Relaxed structures: Cmcm KCuO2(110) on Fd-3m Ge(110)

2 cells of KCuO2(110) on 3 of Ge(110), with [001] along [001]; the film is strained by +4.7% and −2.9% in the plane and +0.5% along its normal. The learned potential PET-MAD placed the film on the substrate, for up to three pairs of terminations. DFT then relaxed up to 6 Å on each side of the interface, with the rest of the substrate held and the rest of the film rigid, and the same atoms of each slab alone.

The interface (24 Cu, 66 Ge, 6 H, 24 K and 48 O atoms), relaxed in r2SCAN+rVV10:
168
Lattice="0 5.658 0 -12.0024 0 0 0 0 60.48" pbc="T T F"
H -11.991 1.942 7.503
H -7.991 1.942 7.503
H -3.99 1.942 7.503
H -10.001 5.136 7.5
H -6 5.136 7.5
H -1.999 5.136 7.5
Ge -11.999 2.852 8.745
Ge -7.998 2.852 8.745
Ge -3.997 2.852 8.745
Ge -9.998 4.229 8.745
Ge -5.997 4.229 8.745
Ge -1.997 4.229 8.745
Ge -9.998 0.001 10.717
Ge -5.998 0.001 10.717
Ge -1.997 0.001 10.717
Ge -11.998 1.418 10.716
Ge -7.998 1.418 10.716
Ge -3.997 1.418 10.716
Ge -12.001 2.829 12.719
Ge -8 2.829 12.719
Ge -3.999 2.829 12.719
Ge -9.999 4.246 12.719
Ge -5.999 4.246 12.719
Ge -1.998 4.246 12.719
Ge -10.002 0 14.72
Ge -6.001 0 14.72
Ge -2 0 14.72
Ge -8.002 1.415 14.72
Ge -4.001 1.415 14.72
Ge 0 1.415 14.72
Ge -8.002 2.829 16.72
Ge -4.001 2.829 16.72
Ge 0 2.829 16.72
Ge -10.002 4.244 16.72
Ge -6.001 4.244 16.72
Ge -2 4.244 16.72
Ge -10.002 0 18.72
Ge -6.001 0 18.72
Ge -2 0 18.72
Ge -8.002 1.415 18.72
Ge -4.001 1.415 18.72
Ge 0 1.415 18.72
Ge -8.002 2.829 20.721
Ge -4.001 2.829 20.721
Ge 0 2.829 20.721
Ge -10.002 4.244 20.721
Ge -6.001 4.244 20.721
Ge -2 4.244 20.721
Ge -10.002 0 22.721
Ge -6.001 0 22.721
Ge -2 0 22.721
Ge -8.002 1.415 22.721
Ge -4.001 1.415 22.721
Ge 0 1.415 22.721
Ge -3.994 2.821 24.723
Ge -7.983 2.86 24.69
Ge -1.982 4.213 24.69
Ge -9.995 4.252 24.723
Ge -0.003 2.8 24.764
Ge -6.004 4.273 24.764
Ge -9.931 0.17 26.598
Ge -3.931 1.244 26.598
Ge -6.052 0.075 26.763
Ge -0.05 1.339 26.763
Ge -7.97 1.639 26.801
Ge -1.97 5.434 26.802
Ge -4.049 2.727 28.474
Ge -10.045 4.346 28.475
Ge -11.972 2.862 28.716
Ge -5.975 4.212 28.718
Ge -8.092 2.87 28.962
Ge -2.092 4.196 28.958
O -4.738 1.882 29.978
O -10.736 5.193 29.977
O -11.376 2.338 30.394
O -5.379 4.738 30.395
Cu -4.052 0.451 31.018
Cu -10.051 0.965 31.018
Cu -4.099 3.285 31.231
Cu -10.099 3.792 31.231
K -0.999 0.469 31.254
K -6.996 0.953 31.276
O -3.141 1.803 31.908
O -9.14 5.273 31.91
O -9.439 2.303 32.104
O -3.438 4.773 32.104
K -1.271 3.367 32.73
K -7.272 3.71 32.729
K -3.191 0.649 34.317
K -9.194 0.772 34.318
O -7.032 2.151 34.947
O -1.032 4.922 34.948
O -1.061 2.14 35.015
O -7.063 4.932 35.014
Cu -6.007 0.705 35.496
Cu -0.006 0.705 35.496
Cu -11.945 3.538 35.506
Cu -5.943 3.538 35.506
O -10.898 2.103 35.982
O -4.897 2.103 35.982
O -10.893 4.99 35.979
O -4.892 4.99 35.979
K -8.811 3.53 36.708
K -2.809 3.53 36.708
K -10.593 0.71 38.343
K -4.591 0.71 38.343
O -8.505 2.14 39.066
O -2.504 2.14 39.066
O -8.512 4.911 39.068
O -2.51 4.911 39.068
Cu -7.46 0.705 39.547
Cu -1.459 0.705 39.547
Cu -7.396 3.538 39.557
Cu -1.395 3.538 39.557
O -6.349 2.103 40.033
O -0.348 2.103 40.033
O -6.344 4.99 40.03
O -0.343 4.99 40.03
K -10.263 3.53 40.758
K -4.262 3.53 40.758
K -6.044 0.71 42.394
K -0.043 0.71 42.394
O -9.958 2.14 43.117
O -3.957 2.14 43.117
O -9.964 4.911 43.119
O -3.963 4.911 43.119
Cu -8.913 0.705 43.598
Cu -2.911 0.705 43.598
Cu -8.849 3.538 43.608
Cu -2.848 3.538 43.608
O -7.802 2.103 44.084
O -1.801 2.103 44.084
O -7.797 4.99 44.081
O -1.796 4.99 44.081
K -11.716 3.53 44.809
K -5.715 3.53 44.809
K -7.497 0.71 46.444
K -1.496 0.71 46.444
O -11.411 2.14 47.168
O -5.409 2.14 47.168
O -11.417 4.911 47.17
O -5.416 4.911 47.17
Cu -10.365 0.705 47.649
Cu -4.364 0.705 47.649
Cu -10.301 3.538 47.659
Cu -4.3 3.538 47.659
O -9.255 2.103 48.135
O -3.253 2.103 48.135
O -9.25 4.99 48.131
O -3.248 4.99 48.131
K -7.183 3.54 48.918
K -1.182 3.54 48.918
K -9.055 0.712 50.504
K -3.053 0.712 50.504
O -7.037 2.143 51.434
O -1.036 2.143 51.434
O -7.037 4.937 51.433
O -1.036 4.937 51.433
Cu -11.928 0.712 51.797
Cu -5.926 0.712 51.797
Cu -11.882 3.541 51.774
Cu -5.881 3.541 51.774
O -10.778 2.106 52.114
O -4.777 2.106 52.114
O -10.777 4.976 52.111
O -4.776 4.976 52.111
K -8.809 3.536 52.936
K -2.807 3.536 52.936

The strained slab of Cmcm KCuO2(110) alone (24 Cu, 24 K and 48 O atoms), relaxed in r2SCAN+rVV10:
96
Lattice="0 5.658 0 -12.0024 0 0 0 0 35.84" pbc="T T F"
K -7.503 0.706 6.605
K -1.501 0.705 6.605
O -11.559 2.137 7.424
O -5.558 2.138 7.421
O -11.56 4.932 7.423
O -5.559 4.932 7.42
Cu -10.451 0.705 7.745
Cu -4.45 0.706 7.743
Cu -10.403 3.535 7.73
Cu -4.402 3.535 7.728
O -9.288 2.095 8.075
O -3.287 2.096 8.073
O -9.287 4.974 8.075
O -3.286 4.975 8.073
K -7.281 3.535 8.996
K -1.282 3.535 8.997
K -9.125 0.709 10.58
K -3.124 0.709 10.579
O -7.065 2.151 11.381
O -1.064 2.151 11.381
O -7.066 4.924 11.38
O -1.064 4.924 11.38
Cu -6.01 0.706 11.843
Cu -0.009 0.706 11.843
Cu -11.947 3.539 11.853
Cu -5.946 3.539 11.853
O -10.901 2.104 12.329
O -4.899 2.104 12.329
O -10.896 4.991 12.326
O -4.894 4.991 12.326
K -8.813 3.531 13.055
K -2.812 3.531 13.055
K -10.595 0.711 14.69
K -4.594 0.711 14.69
O -8.508 2.141 15.414
O -2.507 2.141 15.414
O -8.514 4.912 15.415
O -2.513 4.912 15.415
Cu -7.463 0.706 15.894
Cu -1.462 0.706 15.894
Cu -7.399 3.539 15.904
Cu -1.398 3.539 15.904
O -6.352 2.104 16.38
O -0.351 2.104 16.38
O -6.347 4.991 16.377
O -0.346 4.991 16.377
K -10.266 3.531 17.105
K -4.265 3.531 17.105
K -6.047 0.711 18.741
K -0.046 0.711 18.741
O -9.961 2.141 19.464
O -3.959 2.141 19.464
O -9.967 4.912 19.466
O -3.966 4.912 19.466
Cu -8.915 0.706 19.945
Cu -2.914 0.706 19.945
Cu -8.852 3.539 19.955
Cu -2.85 3.539 19.955
O -7.805 2.104 20.431
O -1.804 2.104 20.431
O -7.8 4.991 20.428
O -1.799 4.991 20.428
K -11.719 3.531 21.156
K -5.718 3.531 21.156
K -7.5 0.711 22.791
K -1.498 0.711 22.791
O -11.413 2.141 23.515
O -5.412 2.141 23.515
O -11.42 4.912 23.517
O -5.419 4.912 23.517
Cu -10.368 0.706 23.996
Cu -4.367 0.706 23.996
Cu -10.304 3.539 24.006
Cu -4.303 3.539 24.006
O -9.258 2.104 24.482
O -3.256 2.104 24.482
O -9.252 4.991 24.478
O -3.251 4.991 24.478
K -7.186 3.541 25.265
K -1.185 3.541 25.265
K -9.057 0.713 26.851
K -3.056 0.713 26.851
O -7.04 2.144 27.781
O -1.039 2.144 27.781
O -7.04 4.938 27.78
O -1.039 4.938 27.78
Cu -11.93 0.713 28.144
Cu -5.929 0.713 28.144
Cu -11.885 3.542 28.122
Cu -5.884 3.542 28.122
O -10.781 2.107 28.461
O -4.779 2.107 28.461
O -10.78 4.978 28.458
O -4.779 4.978 28.458
K -8.811 3.538 29.283
K -2.81 3.538 29.283
